Relaxed point defects in AgCuIr2Y4 (P4/mmm)

Each is one defect in a periodic cell, named by the atoms that it adds and removes. Nearby atoms may have rearranged, and its site needn't be the most stable one. Unless it was free, the lattice is the bulk crystal's, which may come from another functional.

One Ag vacancy (Ag5Cu6Ir12Y24), relaxed in r2SCAN:
47
Lattice="-4.9005 -4.9005 6.9496 4.9005 4.9005 6.9496 -14.7016 0 0" pbc="T T T"
Ag -9.813 0.001 0
Ag -4.888 -0.001 0
Y -12.303 0.002 1.733
Y -2.399 -0.002 1.733
Y -7.351 0 1.781
Cu -7.331 -2.467 3.498
Cu -2.45 -2.45 3.475
Cu -12.271 -2.433 3.451
Ir -9.821 0.021 3.474
Ir -4.88 -0.021 3.474
Ir 0 0 3.482
Cu -2.43 2.433 3.451
Cu -7.371 2.467 3.498
Cu 2.45 2.45 3.475
Y -14.704 -2.461 5.164
Y -9.803 -2.454 5.166
Y -4.898 -2.5 5.217
Y -12.24 -0.001 5.163
Y -7.351 0 5.164
Y -2.462 0.001 5.163
Y -9.804 2.5 5.217
Y -4.899 2.454 5.166
Y 0.002 2.461 5.164
Ir -12.248 -2.456 6.95
Ir -7.366 -2.436 6.95
Ir -2.442 -2.436 6.95
Ag -9.793 0.003 6.95
Ag -4.908 -0.003 6.95
Ag 0 0 6.95
Ir -12.26 2.436 6.95
Ir -7.336 2.436 6.95
Ir -2.454 2.456 6.95
Y -14.704 -2.461 8.736
Y -9.803 -2.454 8.733
Y -4.898 -2.5 8.682
Y -12.24 -0.001 8.736
Y -7.351 0 8.735
Y -2.462 0.001 8.736
Y -9.804 2.5 8.682
Y -4.899 2.454 8.733
Y 0.002 2.461 8.736
Ir -9.821 0.021 10.425
Ir -4.88 -0.021 10.425
Ir 0 0 10.417
Y -7.351 0 12.118
Y -12.303 0.002 12.166
Y -2.399 -0.002 12.166
